Relaxed structures: P63/mmc Re(10-10) on Pbca PdSe2(001)

8 cells of Re(10-10) on 3 of PdSe2(001), with [1-210] along [100]; the film is strained by +5.0% and −0.5% in the plane and −1.4% along its normal. The learned potential PET-MAD placed the film on the substrate, for up to three pairs of terminations. DFT then relaxed up to 6 Å on each side of the interface, with the rest of the substrate held and the rest of the film rigid, and the same atoms of each slab alone.

The interface (Pd36Re80Se72), relaxed in r2SCAN+rVV10:
188
Lattice="5.7768 0 0 0 17.7028 0 0 0 46.08" pbc="T T F"
Se 3.528 2.279 6.703
Se 5.144 5.23 6.704
Se 3.528 8.18 6.703
Se 5.144 11.131 6.704
Se 3.528 14.081 6.703
Se 5.144 17.032 6.704
Pd 2.916 0.036 7.489
Pd 5.754 2.988 7.493
Pd 2.916 5.936 7.489
Pd 5.754 8.889 7.493
Pd 2.916 11.837 7.489
Pd 5.754 14.79 7.493
Se 0.643 0.716 8.148
Se 2.252 3.667 8.149
Se 0.643 6.617 8.148
Se 2.252 9.568 8.149
Se 0.643 12.518 8.148
Se 2.252 15.469 8.149
Se 3.531 0.692 10.514
Se 5.135 3.641 10.516
Se 3.531 6.592 10.514
Se 5.135 9.542 10.516
Se 3.531 12.493 10.514
Se 5.135 15.443 10.516
Pd 0 0 11.22
Pd 2.888 2.951 11.22
Pd 0 5.901 11.22
Pd 2.888 8.851 11.22
Pd 0 11.802 11.22
Pd 2.888 14.752 11.22
Se 0.646 2.25 11.941
Se 2.242 5.2 11.941
Se 0.646 8.151 11.941
Se 2.242 11.101 11.941
Se 0.646 14.052 11.941
Se 2.242 17.002 11.941
Se 3.534 2.25 14.37
Se 5.131 5.2 14.37
Se 3.534 8.151 14.37
Se 5.131 11.101 14.37
Se 3.534 14.052 14.37
Se 5.131 17.002 14.37
Pd 2.888 0 15.092
Pd 0 2.951 15.092
Pd 2.888 5.901 15.092
Pd 0 8.851 15.092
Pd 2.888 11.802 15.092
Pd 0 14.752 15.092
Se 0.646 0.701 15.814
Se 2.242 3.651 15.814
Se 0.646 6.602 15.814
Se 2.242 9.552 15.814
Se 0.646 12.502 15.814
Se 2.242 15.453 15.814
Se 3.534 0.701 18.243
Se 5.131 3.651 18.243
Se 3.534 6.602 18.243
Se 5.131 9.552 18.243
Se 3.534 12.502 18.243
Se 5.131 15.453 18.243
Pd 0 0 18.964
Pd 2.888 2.951 18.964
Pd 0 5.901 18.964
Pd 2.888 8.851 18.964
Pd 0 11.802 18.964
Pd 2.888 14.752 18.964
Se 0.646 2.25 19.686
Se 2.242 5.2 19.686
Se 0.646 8.151 19.686
Se 2.242 11.101 19.686
Se 0.646 14.052 19.686
Se 2.242 17.002 19.686
Se 3.534 2.25 22.115
Se 5.131 5.2 22.115
Se 3.534 8.151 22.115
Se 5.131 11.101 22.115
Se 3.534 14.052 22.115
Se 5.131 17.002 22.115
Pd 2.888 0 22.837
Pd 0 2.951 22.837
Pd 2.888 5.901 22.837
Pd 0 8.851 22.837
Pd 2.888 11.802 22.837
Pd 0 14.752 22.837
Se 2.241 15.463 23.547
Se 0.641 0.709 23.58
Se 2.223 3.633 23.563
Se 0.644 6.599 23.571
Se 2.236 9.541 23.616
Se 0.647 12.483 23.572
Se 3.643 6.549 25.339
Se 5.269 15.455 25.502
Pd 3.017 14.57 25.731
Se 5.038 10.046 25.833
Se 4.525 4.452 26.217
Pd 2.846 8.877 26.229
Se 0.896 13.988 26.863
Se 0.4 8.385 27.142
Se 4.715 0.669 27.341
Se 3.668 13.022 27.508
Pd 4.68 6.495 27.707
Pd 5.757 11.76 27.72
Pd 3.454 2.903 27.847
Pd 4.322 15.865 27.817
Se 2.238 10.64 27.878
Se 1.813 17.049 27.947
Se 1.941 6.167 28.045
Se 0.869 2.95 28.104
Re 3.467 0.517 29.454
Re 0.5 0.754 29.486
Re 0.468 9.558 29.473
Re 0.448 13.896 29.494
Re 0.432 4.978 29.602
Re 3.459 5.037 29.615
Re 3.444 9.395 29.577
Re 3.374 14.039 29.661
Re 2.045 2.811 30.324
Re 4.786 2.849 30.274
Re 1.938 7.3 30.302
Re 4.84 7.293 30.298
Re 4.823 11.699 30.309
Re 1.914 11.764 30.282
Re 1.892 16.113 30.279
Re 4.865 16.146 30.377
Re 4.84 0.638 31.833
Re 1.94 5.058 31.838
Re 1.938 9.499 31.785
Re 1.958 0.624 31.856
Re 4.825 5.053 31.915
Re 4.845 9.507 31.855
Re 1.898 13.901 31.873
Re 4.814 13.879 31.854
Re 0.507 2.846 32.587
Re 3.421 2.846 32.636
Re 0.502 7.288 32.59
Re 3.392 7.282 32.578
Re 0.484 11.692 32.574
Re 3.353 11.705 32.6
Re 0.512 16.142 32.628
Re 3.373 16.118 32.585
Re 3.382 0.621 34.2
Re 0.504 0.65 34.201
Re 0.507 5.056 34.214
Re 3.385 5.075 34.209
Re 0.505 9.494 34.199
Re 3.381 9.485 34.185
Re 0.491 13.898 34.208
Re 3.384 13.916 34.206
Re 1.944 2.852 34.936
Re 4.832 2.852 34.936
Re 1.944 7.277 34.936
Re 4.832 7.277 34.936
Re 1.944 11.703 34.936
Re 4.832 11.703 34.936
Re 1.944 16.129 34.936
Re 4.832 16.129 34.936
Re 1.945 0.636 36.541
Re 4.833 0.636 36.541
Re 1.945 5.062 36.541
Re 4.833 5.062 36.541
Re 1.945 9.488 36.541
Re 4.833 9.488 36.541
Re 1.945 13.913 36.541
Re 4.833 13.913 36.541
Re 0.501 2.846 37.313
Re 3.389 2.846 37.313
Re 0.501 7.272 37.313
Re 3.389 7.272 37.313
Re 0.501 11.698 37.313
Re 3.389 11.698 37.313
Re 0.501 16.123 37.313
Re 3.389 16.123 37.313
Re 0.497 0.635 38.9
Re 3.386 0.635 38.9
Re 0.497 5.061 38.9
Re 3.386 5.061 38.9
Re 0.497 9.487 38.9
Re 3.386 9.487 38.9
Re 0.497 13.912 38.9
Re 3.386 13.912 38.9
Re 1.942 2.845 39.473
Re 4.831 2.845 39.473
Re 1.942 7.27 39.473
Re 4.831 7.27 39.473
Re 1.942 11.696 39.473
Re 4.831 11.696 39.473
Re 1.942 16.122 39.473
Re 4.831 16.122 39.473

The strained slab of P63/mmc Re(10-10) alone (Re80), relaxed in r2SCAN+rVV10:
80
Lattice="5.7768 0 0 0 17.7028 0 0 0 23.04" pbc="T T F"
Re 0.523 0.578 6.619
Re 3.411 0.578 6.619
Re 0.523 5.004 6.619
Re 3.411 5.004 6.619
Re 0.523 9.43 6.619
Re 3.411 9.43 6.619
Re 0.523 13.855 6.619
Re 3.411 13.855 6.619
Re 1.966 2.792 7.216
Re 4.855 2.792 7.216
Re 1.966 7.217 7.216
Re 4.855 7.217 7.216
Re 1.966 11.643 7.216
Re 4.855 11.643 7.216
Re 1.966 16.069 7.216
Re 4.855 16.069 7.216
Re 1.967 0.578 8.821
Re 4.856 0.578 8.821
Re 1.967 5.003 8.821
Re 4.856 5.003 8.821
Re 1.967 9.429 8.821
Re 4.856 9.429 8.821
Re 1.967 13.855 8.821
Re 4.856 13.855 8.821
Re 0.523 2.791 9.537
Re 3.411 2.791 9.537
Re 0.523 7.217 9.537
Re 3.411 7.217 9.537
Re 0.523 11.643 9.537
Re 3.411 11.643 9.537
Re 0.523 16.068 9.537
Re 3.411 16.068 9.537
Re 0.523 0.578 11.167
Re 3.411 0.578 11.167
Re 0.523 5.004 11.167
Re 3.411 5.004 11.167
Re 0.523 9.429 11.167
Re 3.411 9.429 11.167
Re 0.523 13.855 11.167
Re 3.411 13.855 11.167
Re 1.967 2.792 11.885
Re 4.855 2.792 11.885
Re 1.967 7.218 11.885
Re 4.855 7.218 11.885
Re 1.967 11.643 11.885
Re 4.855 11.643 11.885
Re 1.967 16.069 11.885
Re 4.855 16.069 11.885
Re 1.968 0.577 13.49
Re 4.856 0.577 13.49
Re 1.968 5.002 13.49
Re 4.856 5.002 13.49
Re 1.968 9.428 13.49
Re 4.856 9.428 13.49
Re 1.968 13.854 13.49
Re 4.856 13.854 13.49
Re 0.524 2.787 14.262
Re 3.412 2.787 14.262
Re 0.524 7.213 14.262
Re 3.412 7.213 14.262
Re 0.524 11.638 14.262
Re 3.412 11.638 14.262
Re 0.524 16.064 14.262
Re 3.412 16.064 14.262
Re 0.52 0.576 15.849
Re 3.409 0.576 15.849
Re 0.52 5.001 15.849
Re 3.409 5.001 15.849
Re 0.52 9.427 15.849
Re 3.409 9.427 15.849
Re 0.52 13.853 15.849
Re 3.409 13.853 15.849
Re 1.966 2.785 16.422
Re 4.854 2.785 16.422
Re 1.966 7.211 16.422
Re 4.854 7.211 16.422
Re 1.966 11.636 16.422
Re 4.854 11.636 16.422
Re 1.966 16.062 16.422
Re 4.854 16.062 16.422
